Relaxed structures from a DFT study of the reaction SiH2* → SiH* + H* (decomposition of an adsorbed fragment; the group's H moves to a surface Si atom that is bonded to its site) bridging neighbouring atoms of two dimers in one row (Si and Si) on otherwise clean Si(001)-2×1, with one Ge atom in the nearest like top site that isn't bonded to the site

They can include metastable forms and reference structures, such as a clean host or a free molecule. Learned potentials proposed many of the starting structures, and made any amorphous part.

A slab (GeH34Si112), relaxed in r2SCAN+rVV10 with the first 64 atoms held:
147
Lattice="15.3748 0 0 0 15.3748 0 0 0 25" pbc="T T F"
H 1.922 0.789 6
H 5.766 0.789 6
H 9.609 0.789 6
H 13.453 0.789 6
H 1.922 3.055 6
H 5.766 3.055 6
H 9.609 3.055 6
H 13.453 3.055 6
H 1.922 4.633 6
H 5.766 4.633 6
H 9.609 4.633 6
H 13.453 4.633 6
H 1.922 6.899 6
H 5.766 6.899 6
H 9.609 6.899 6
H 13.453 6.899 6
H 1.922 8.476 6
H 5.766 8.476 6
H 9.609 8.476 6
H 13.453 8.476 6
H 1.922 10.742 6
H 5.766 10.742 6
H 9.609 10.742 6
H 13.453 10.742 6
H 1.922 12.32 6
H 5.766 12.32 6
H 9.609 12.32 6
H 13.453 12.32 6
H 1.922 14.586 6
H 5.766 14.586 6
H 9.609 14.586 6
H 13.453 14.586 6
Si 1.922 1.922 6.968
Si 5.766 1.922 6.968
Si 9.609 1.922 6.968
Si 13.453 1.922 6.968
Si 1.922 5.766 6.968
Si 5.766 5.766 6.968
Si 9.609 5.766 6.968
Si 13.453 5.766 6.968
Si 1.922 9.609 6.968
Si 5.766 9.609 6.968
Si 9.609 9.609 6.968
Si 13.453 9.609 6.968
Si 1.922 13.453 6.968
Si 5.766 13.453 6.968
Si 9.609 13.453 6.968
Si 13.453 13.453 6.968
Si 0 1.922 8.327
Si 3.844 1.922 8.327
Si 7.687 1.922 8.327
Si 11.531 1.922 8.327
Si 0 5.766 8.327
Si 3.844 5.766 8.327
Si 7.687 5.766 8.327
Si 11.531 5.766 8.327
Si 0 9.609 8.327
Si 3.844 9.609 8.327
Si 7.687 9.609 8.327
Si 11.531 9.609 8.327
Si 0 13.453 8.327
Si 3.844 13.453 8.327
Si 7.687 13.453 8.327
Si 11.531 13.453 8.327
Si 3.902 -0.002 9.682
Si 15.349 0 9.684
Si 3.867 3.848 9.697
Si 7.623 3.848 9.693
Si 11.523 3.85 9.705
Si 15.305 3.845 9.683
Si 3.904 7.68 9.668
Si 7.682 7.683 9.69
Si 11.61 7.674 9.672
Si 15.369 7.685 9.68
Si 3.857 11.537 9.673
Si 7.63 11.533 9.674
Si 11.575 11.545 9.662
Si 15.321 11.534 9.676
Si 7.667 15.368 9.697
Si 11.566 15.367 9.704
Si 1.945 0.003 10.938
Si 1.886 3.845 10.939
Si 9.668 7.627 10.937
Si 1.961 7.684 10.939
Si 1.897 11.53 10.939
Si 9.611 11.545 10.894
Si 9.555 3.87 10.991
Si 9.612 15.353 11.003
Si 5.786 0.004 11.147
Si 13.47 0.008 11.142
Si 13.416 3.853 11.142
Si 5.779 7.662 11.115
Si 13.496 7.678 11.128
Si 5.732 11.543 11.116
Si 13.439 11.538 11.128
Si 5.746 3.864 11.169
Si 9.71 9.61 12.131
Si 1.912 1.923 12.267
Si 9.576 1.927 12.296
Si 1.919 5.765 12.271
Si 1.944 9.608 12.265
Si 9.567 13.387 12.332
Si 1.911 13.454 12.259
Si 9.553 5.774 12.379
Si 13.443 1.931 12.549
Si 5.737 9.601 12.464
Si 13.493 9.609 12.51
Si 13.457 13.457 12.543
Si 5.758 1.925 12.556
Si 5.792 5.791 12.6
Si 13.442 5.772 12.555
Si 5.736 13.448 12.551
Si 7.853 9.58 13.469
Si 11.476 9.48 13.737
Si 3.726 1.82 13.8
Si 11.409 1.878 13.793
Si 0.095 2.033 13.804
Si 7.761 2.054 13.838
Si 0.099 5.66 13.803
Si 3.737 5.88 13.803
Si 11.435 5.906 13.845
Si 3.761 9.501 13.804
Si 0.124 9.71 13.786
Si 0.105 13.346 13.801
Si 3.714 13.565 13.801
Si 11.438 13.563 13.823
Si 7.781 5.817 13.948
Si 7.719 13.348 13.878
Si 0.982 0.005 14.537
Si 2.849 3.853 14.537
Si 0.996 7.683 14.537
Si 2.852 11.525 14.529
Si 10.69 11.49 14.527
Si 8.639 0.021 14.556
Si 10.538 3.906 14.573
Si 8.486 7.887 14.973
Si 8.368 11.32 14.976
Si 10.867 0.033 15.207
Si 3.206 0.006 15.262
Si 0.625 3.847 15.26
Si 3.22 7.69 15.264
Si 10.903 7.752 15.259
Si 0.626 11.522 15.251
Ge 8.261 3.884 15.417
H 6.188 9.638 16.402
Si 7.678 9.569 16.489
H 8.063 9.635 17.928

A slab (GeH34Si112), relaxed in r2SCAN+rVV10 with the first 64 atoms held:
147
Lattice="15.3748 0 0 0 15.3748 0 0 0 25" pbc="T T F"
H 1.922 0.789 6
H 5.766 0.789 6
H 9.609 0.789 6
H 13.453 0.789 6
H 1.922 3.055 6
H 5.766 3.055 6
H 9.609 3.055 6
H 13.453 3.055 6
H 1.922 4.633 6
H 5.766 4.633 6
H 9.609 4.633 6
H 13.453 4.633 6
H 1.922 6.899 6
H 5.766 6.899 6
H 9.609 6.899 6
H 13.453 6.899 6
H 1.922 8.476 6
H 5.766 8.476 6
H 9.609 8.476 6
H 13.453 8.476 6
H 1.922 10.742 6
H 5.766 10.742 6
H 9.609 10.742 6
H 13.453 10.742 6
H 1.922 12.32 6
H 5.766 12.32 6
H 9.609 12.32 6
H 13.453 12.32 6
H 1.922 14.586 6
H 5.766 14.586 6
H 9.609 14.586 6
H 13.453 14.586 6
Si 1.922 1.922 6.968
Si 5.766 1.922 6.968
Si 9.609 1.922 6.968
Si 13.453 1.922 6.968
Si 1.922 5.766 6.968
Si 5.766 5.766 6.968
Si 9.609 5.766 6.968
Si 13.453 5.766 6.968
Si 1.922 9.609 6.968
Si 5.766 9.609 6.968
Si 9.609 9.609 6.968
Si 13.453 9.609 6.968
Si 1.922 13.453 6.968
Si 5.766 13.453 6.968
Si 9.609 13.453 6.968
Si 13.453 13.453 6.968
Si 0 1.922 8.327
Si 3.844 1.922 8.327
Si 7.687 1.922 8.327
Si 11.531 1.922 8.327
Si 0 5.766 8.327
Si 3.844 5.766 8.327
Si 7.687 5.766 8.327
Si 11.531 5.766 8.327
Si 0 9.609 8.327
Si 3.844 9.609 8.327
Si 7.687 9.609 8.327
Si 11.531 9.609 8.327
Si 0 13.453 8.327
Si 3.844 13.453 8.327
Si 7.687 13.453 8.327
Si 11.531 13.453 8.327
Si 7.67 0.001 9.698
Si 15.342 -0.001 9.692
Si 3.868 3.846 9.692
Si 15.316 3.843 9.675
Si 7.625 3.851 9.691
Si 11.53 3.852 9.697
Si 3.896 7.68 9.666
Si 7.663 7.683 9.673
Si 11.598 7.674 9.671
Si 15.361 7.687 9.681
Si 3.862 11.539 9.674
Si 7.65 11.525 9.69
Si 11.58 11.542 9.667
Si 15.328 11.535 9.674
Si 3.905 15.372 9.687
Si 11.558 15.368 9.712
Si 1.945 -0.001 10.939
Si 1.892 3.841 10.937
Si 9.64 7.647 10.914
Si 1.953 7.687 10.938
Si 1.901 11.535 10.94
Si 9.634 11.551 10.929
Si 9.566 3.862 10.983
Si 9.604 15.355 11.015
Si 13.428 3.836 11.124
Si 5.772 7.669 11.11
Si 13.481 7.695 11.129
Si 5.737 11.553 11.116
Si 13.454 11.552 11.125
Si 5.744 3.851 11.161
Si 5.792 15.368 11.153
Si 13.459 15.366 11.157
Si 9.714 9.582 12.163
Si 1.914 1.921 12.266
Si 9.57 1.938 12.313
Si 1.915 5.764 12.261
Si 9.514 5.797 12.337
Si 1.945 9.61 12.263
Si 9.596 13.411 12.347
Si 1.914 13.454 12.27
Si 13.449 1.93 12.549
Si 13.487 5.764 12.514
Si 5.732 9.611 12.456
Si 13.503 9.625 12.513
Si 5.76 1.918 12.558
Si 5.763 5.781 12.574
Si 5.77 13.441 12.573
Si 13.423 13.446 12.576
Si 7.837 9.629 13.474
Si 3.728 1.815 13.802
Si 11.423 1.866 13.811
Si 0.101 2.027 13.802
Si 7.761 2.029 13.845
Si 0.112 5.653 13.807
Si 11.463 5.778 13.764
Si 3.724 5.876 13.798
Si 3.76 9.507 13.798
Si 0.131 9.726 13.791
Si 11.507 9.791 13.769
Si 0.095 13.339 13.802
Si 11.391 13.419 13.837
Si 3.732 13.565 13.801
Si 7.742 5.768 13.918
Si 7.762 13.305 13.905
Si 2.846 3.845 14.537
Si 0.992 7.691 14.529
Si 10.63 7.801 14.52
Si 2.863 11.533 14.533
Si 0.979 15.368 14.536
Si 10.461 3.845 14.593
Si 8.65 15.368 14.572
Si 8.299 7.866 14.955
Si 8.523 11.297 14.992
Si 10.874 15.356 15.123
Si 10.927 11.537 15.217
Si 3.204 0.002 15.262
Si 0.622 3.838 15.267
Si 3.215 7.693 15.253
Si 0.639 11.53 15.262
Ge 8.189 3.87 15.436
H 6.183 9.615 16.403
Si 7.675 9.626 16.492
H 8.055 9.559 17.932

A slab (GeH34Si112), relaxed in r2SCAN+rVV10 with the first 64 atoms held:
147
Lattice="15.3748 0 0 0 15.3748 0 0 0 25" pbc="T T F"
H 1.922 0.789 6
H 5.766 0.789 6
H 9.609 0.789 6
H 13.453 0.789 6
H 1.922 3.055 6
H 5.766 3.055 6
H 9.609 3.055 6
H 13.453 3.055 6
H 1.922 4.633 6
H 5.766 4.633 6
H 9.609 4.633 6
H 13.453 4.633 6
H 1.922 6.899 6
H 5.766 6.899 6
H 9.609 6.899 6
H 13.453 6.899 6
H 1.922 8.476 6
H 5.766 8.476 6
H 9.609 8.476 6
H 13.453 8.476 6
H 1.922 10.742 6
H 5.766 10.742 6
H 9.609 10.742 6
H 13.453 10.742 6
H 1.922 12.32 6
H 5.766 12.32 6
H 9.609 12.32 6
H 13.453 12.32 6
H 1.922 14.586 6
H 5.766 14.586 6
H 9.609 14.586 6
H 13.453 14.586 6
Si 1.922 1.922 6.968
Si 5.766 1.922 6.968
Si 9.609 1.922 6.968
Si 13.453 1.922 6.968
Si 1.922 5.766 6.968
Si 5.766 5.766 6.968
Si 9.609 5.766 6.968
Si 13.453 5.766 6.968
Si 1.922 9.609 6.968
Si 5.766 9.609 6.968
Si 9.609 9.609 6.968
Si 13.453 9.609 6.968
Si 1.922 13.453 6.968
Si 5.766 13.453 6.968
Si 9.609 13.453 6.968
Si 13.453 13.453 6.968
Si 0 1.922 8.327
Si 3.844 1.922 8.327
Si 7.687 1.922 8.327
Si 11.531 1.922 8.327
Si 0 5.766 8.327
Si 3.844 5.766 8.327
Si 7.687 5.766 8.327
Si 11.531 5.766 8.327
Si 0 9.609 8.327
Si 3.844 9.609 8.327
Si 7.687 9.609 8.327
Si 11.531 9.609 8.327
Si 0 13.453 8.327
Si 3.844 13.453 8.327
Si 7.687 13.453 8.327
Si 11.531 13.453 8.327
Si 7.669 -0.001 9.696
Si 15.345 -0.001 9.689
Si 3.868 3.847 9.695
Si 7.626 3.849 9.693
Si 15.31 3.843 9.679
Si 11.526 3.851 9.701
Si 3.899 7.679 9.667
Si 7.672 7.681 9.68
Si 11.603 7.674 9.671
Si 15.365 7.685 9.681
Si 3.859 11.538 9.674
Si 7.639 11.532 9.679
Si 11.574 11.545 9.665
Si 15.323 11.535 9.676
Si 3.904 15.372 9.686
Si 11.561 15.368 9.709
Si 1.945 0.001 10.939
Si 1.889 3.842 10.939
Si 9.652 7.644 10.922
Si 1.957 7.685 10.939
Si 1.899 11.532 10.94
Si 9.617 11.561 10.909
Si 9.561 3.87 10.99
Si 9.607 15.359 11.01
Si 13.422 3.84 11.134
Si 5.776 7.663 11.111
Si 13.488 7.685 11.127
Si 5.736 11.548 11.115
Si 13.444 11.545 11.128
Si 5.746 3.854 11.165
Si 5.791 15.373 11.15
Si 13.464 15.371 11.152
Si 9.717 9.606 12.126
Si 1.915 1.921 12.267
Si 9.577 1.938 12.304
Si 1.919 5.764 12.265
Si 1.948 9.609 12.265
Si 9.587 13.409 12.342
Si 1.914 13.454 12.266
Si 9.534 5.794 12.352
Si 13.468 5.765 12.535
Si 5.741 9.604 12.456
Si 13.505 9.615 12.511
Si 5.762 1.919 12.559
Si 13.445 1.926 12.552
Si 5.778 5.782 12.585
Si 5.758 13.444 12.563
Si 13.439 13.449 12.567
Si 7.858 9.602 13.46
Si 11.474 9.622 13.708
Si 3.729 1.815 13.803
Si 11.418 1.848 13.811
Si 0.1 2.027 13.804
Si 7.767 2.032 13.843
Si 0.108 5.655 13.806
Si 11.443 5.804 13.792
Si 3.732 5.875 13.8
Si 3.767 9.502 13.799
Si 0.132 9.718 13.791
Si 0.102 13.34 13.804
Si 11.405 13.502 13.828
Si 3.727 13.565 13.799
Si 7.764 5.781 13.932
Si 7.746 13.329 13.894
Si 2.849 3.846 14.539
Si 0.999 7.686 14.531
Si 2.867 11.527 14.53
Si 0.984 15.371 14.537
Si 8.664 0.003 14.567
Si 10.5 3.842 14.593
Si 10.748 7.747 14.898
Si 10.805 11.504 14.905
Si 8.36 7.873 14.969
Si 8.426 11.3 14.987
Si 10.884 -0.001 15.197
Si 3.208 0.002 15.264
Si 0.624 3.84 15.264
Si 3.223 7.69 15.257
Si 0.644 11.525 15.259
Ge 8.224 3.868 15.43
H 6.148 9.622 16.388
Si 7.637 9.596 16.489
H 8.009 9.592 17.933

A slab (GeH34Si112), relaxed in r2SCAN+rVV10 with the first 64 atoms held:
147
Lattice="15.3748 0 0 0 15.3748 0 0 0 25" pbc="T T F"
H 1.922 0.789 6
H 5.766 0.789 6
H 9.609 0.789 6
H 13.453 0.789 6
H 1.922 3.055 6
H 5.766 3.055 6
H 9.609 3.055 6
H 13.453 3.055 6
H 1.922 4.633 6
H 5.766 4.633 6
H 9.609 4.633 6
H 13.453 4.633 6
H 1.922 6.899 6
H 5.766 6.899 6
H 9.609 6.899 6
H 13.453 6.899 6
H 1.922 8.476 6
H 5.766 8.476 6
H 9.609 8.476 6
H 13.453 8.476 6
H 1.922 10.742 6
H 5.766 10.742 6
H 9.609 10.742 6
H 13.453 10.742 6
H 1.922 12.32 6
H 5.766 12.32 6
H 9.609 12.32 6
H 13.453 12.32 6
H 1.922 14.586 6
H 5.766 14.586 6
H 9.609 14.586 6
H 13.453 14.586 6
Si 1.922 1.922 6.968
Si 5.766 1.922 6.968
Si 9.609 1.922 6.968
Si 13.453 1.922 6.968
Si 1.922 5.766 6.968
Si 5.766 5.766 6.968
Si 9.609 5.766 6.968
Si 13.453 5.766 6.968
Si 1.922 9.609 6.968
Si 5.766 9.609 6.968
Si 9.609 9.609 6.968
Si 13.453 9.609 6.968
Si 1.922 13.453 6.968
Si 5.766 13.453 6.968
Si 9.609 13.453 6.968
Si 13.453 13.453 6.968
Si 0 1.922 8.327
Si 3.844 1.922 8.327
Si 7.687 1.922 8.327
Si 11.531 1.922 8.327
Si 0 5.766 8.327
Si 3.844 5.766 8.327
Si 7.687 5.766 8.327
Si 11.531 5.766 8.327
Si 0 9.609 8.327
Si 3.844 9.609 8.327
Si 7.687 9.609 8.327
Si 11.531 9.609 8.327
Si 0 13.453 8.327
Si 3.844 13.453 8.327
Si 7.687 13.453 8.327
Si 11.531 13.453 8.327
Si 7.661 0 9.689
Si 15.348 -0.001 9.69
Si 3.874 3.844 9.693
Si 7.634 3.846 9.692
Si 15.322 3.844 9.673
Si 11.542 3.851 9.69
Si 3.886 7.68 9.662
Si 7.667 7.685 9.677
Si 11.587 7.683 9.684
Si 15.349 7.687 9.685
Si 3.864 11.539 9.677
Si 7.655 11.533 9.69
Si 11.576 11.534 9.673
Si 15.328 11.532 9.674
Si 3.906 15.372 9.685
Si 11.559 15.369 9.704
Si 1.948 -0.001 10.94
Si 1.897 3.841 10.937
Si 1.945 7.685 10.936
Si 9.629 7.686 10.946
Si 1.901 11.533 10.94
Si 9.629 11.555 10.944
Si 9.583 3.866 10.974
Si 9.599 15.363 10.989
Si 13.435 3.846 11.119
Si 5.766 7.661 11.095
Si 13.473 7.694 11.144
Si 13.454 11.532 11.128
Si 5.745 11.557 11.118
Si 13.461 15.363 11.146
Si 5.753 3.835 11.163
Si 5.788 15.369 11.153
Si 9.754 9.625 12.222
Si 1.922 1.922 12.267
Si 9.541 1.935 12.289
Si 1.915 5.764 12.261
Si 9.553 5.794 12.312
Si 1.935 9.607 12.261
Si 9.59 13.436 12.334
Si 1.923 13.453 12.27
Si 5.706 9.6 12.439
Si 13.469 1.929 12.525
Si 13.463 5.757 12.533
Si 13.474 9.619 12.544
Si 5.784 1.909 12.575
Si 5.757 5.776 12.555
Si 5.78 13.445 12.578
Si 13.447 13.441 12.553
Si 7.798 9.606 13.501
Si 3.74 1.809 13.801
Si 11.442 1.921 13.772
Si 0.108 2.027 13.8
Si 0.106 5.652 13.804
Si 11.43 5.798 13.777
Si 3.728 5.871 13.793
Si 3.751 9.499 13.795
Si 0.123 9.717 13.793
Si 11.466 9.709 13.804
Si 0.105 13.333 13.802
Si 11.438 13.302 13.829
Si 3.74 13.565 13.802
Si 7.799 1.907 13.854
Si 7.756 5.721 13.861
Si 7.794 13.46 13.877
Si 2.854 3.838 14.534
Si 0.999 7.685 14.528
Si 2.869 11.532 14.529
Si 10.486 15.305 14.532
Si 0.98 15.366 14.533
Si 10.416 3.851 14.572
Si 8.447 7.756 14.877
Si 8.628 11.449 14.878
Si 10.836 7.752 14.955
Si 8.287 -0.001 15.202
Si 3.203 0.001 15.26
Si 0.629 3.839 15.263
Si 3.226 7.684 15.256
Si 0.647 11.521 15.259
Si 10.986 11.49 15.3
Ge 8.161 3.821 15.38
H 6.103 9.656 15.909
Si 7.605 9.645 15.984
H 11.286 7.714 16.377

A slab (GeH34Si112), relaxed in r2SCAN+rVV10 with the first 64 atoms held:
147
Lattice="15.3748 0 0 0 15.3748 0 0 0 25" pbc="T T F"
H 1.922 0.789 6
H 5.766 0.789 6
H 9.609 0.789 6
H 13.453 0.789 6
H 1.922 3.055 6
H 5.766 3.055 6
H 9.609 3.055 6
H 13.453 3.055 6
H 1.922 4.633 6
H 5.766 4.633 6
H 9.609 4.633 6
H 13.453 4.633 6
H 1.922 6.899 6
H 5.766 6.899 6
H 9.609 6.899 6
H 13.453 6.899 6
H 1.922 8.476 6
H 5.766 8.476 6
H 9.609 8.476 6
H 13.453 8.476 6
H 1.922 10.742 6
H 5.766 10.742 6
H 9.609 10.742 6
H 13.453 10.742 6
H 1.922 12.32 6
H 5.766 12.32 6
H 9.609 12.32 6
H 13.453 12.32 6
H 1.922 14.586 6
H 5.766 14.586 6
H 9.609 14.586 6
H 13.453 14.586 6
Si 1.922 1.922 6.968
Si 5.766 1.922 6.968
Si 9.609 1.922 6.968
Si 13.453 1.922 6.968
Si 1.922 5.766 6.968
Si 5.766 5.766 6.968
Si 9.609 5.766 6.968
Si 13.453 5.766 6.968
Si 1.922 9.609 6.968
Si 5.766 9.609 6.968
Si 9.609 9.609 6.968
Si 13.453 9.609 6.968
Si 1.922 13.453 6.968
Si 5.766 13.453 6.968
Si 9.609 13.453 6.968
Si 13.453 13.453 6.968
Si 0 1.922 8.327
Si 3.844 1.922 8.327
Si 7.687 1.922 8.327
Si 11.531 1.922 8.327
Si 0 5.766 8.327
Si 3.844 5.766 8.327
Si 7.687 5.766 8.327
Si 11.531 5.766 8.327
Si 0 9.609 8.327
Si 3.844 9.609 8.327
Si 7.687 9.609 8.327
Si 11.531 9.609 8.327
Si 0 13.453 8.327
Si 3.844 13.453 8.327
Si 7.687 13.453 8.327
Si 11.531 13.453 8.327
Si 7.679 0.002 9.696
Si 15.35 -0.001 9.689
Si 3.869 3.845 9.691
Si 7.631 3.847 9.691
Si 11.539 3.849 9.693
Si 15.317 3.842 9.676
Si 3.888 7.68 9.663
Si 7.668 7.685 9.678
Si 11.587 7.683 9.684
Si 15.352 7.687 9.682
Si 3.854 11.537 9.675
Si 7.642 11.529 9.681
Si 11.568 11.536 9.676
Si 15.32 11.533 9.676
Si 3.909 15.372 9.686
Si 11.573 15.371 9.704
Si 1.951 -0.001 10.938
Si 1.894 3.841 10.938
Si 1.946 7.685 10.935
Si 9.629 7.69 10.948
Si 1.894 11.533 10.942
Si 9.606 11.556 10.934
Si 9.623 0.002 11
Si 9.575 3.869 10.974
Si 13.432 3.836 11.128
Si 5.769 7.659 11.098
Si 13.478 7.694 11.138
Si 5.736 11.546 11.109
Si 13.447 11.539 11.133
Si 5.8 15.367 11.148
Si 5.748 3.841 11.157
Si 13.472 15.364 11.153
Si 9.76 9.633 12.224
Si 1.924 1.921 12.266
Si 9.594 1.951 12.309
Si 1.918 5.764 12.262
Si 9.559 5.796 12.309
Si 1.936 9.606 12.262
Si 9.642 13.434 12.321
Si 1.923 13.455 12.27
Si 5.708 9.597 12.444
Si 13.459 1.924 12.545
Si 13.472 5.759 12.523
Si 13.478 9.619 12.535
Si 5.771 1.911 12.562
Si 5.762 5.775 12.562
Si 5.767 13.436 12.56
Si 13.435 13.444 12.566
Si 7.807 9.585 13.503
Si 3.737 1.81 13.804
Si 11.444 1.839 13.819
Si 0.11 2.024 13.801
Si 7.782 2.017 13.84
Si 0.109 5.651 13.803
Si 11.443 5.8 13.76
Si 3.729 5.873 13.797
Si 3.75 9.495 13.798
Si 0.122 9.717 13.792
Si 11.479 9.721 13.801
Si 0.102 13.338 13.8
Si 7.787 13.346 13.848
Si 11.418 13.388 13.836
Si 3.738 13.564 13.803
Si 7.768 5.711 13.863
Si 2.851 3.84 14.534
Si 0.994 7.685 14.529
Si 2.868 11.529 14.529
Si 0.988 15.364 14.536
Si 10.513 3.827 14.58
Si 8.709 15.373 14.562
Si 8.468 7.745 14.868
Si 10.855 7.752 14.947
Si 8.722 11.414 14.89
Si 10.926 15.326 15.145
Si 3.213 -0.001 15.267
Si 0.628 3.837 15.266
Si 3.22 7.684 15.262
Si 0.647 11.524 15.255
Si 11.065 11.526 15.283
Ge 8.232 3.853 15.424
H 6.131 9.694 15.897
Si 7.632 9.644 15.983
H 11.31 7.709 16.367
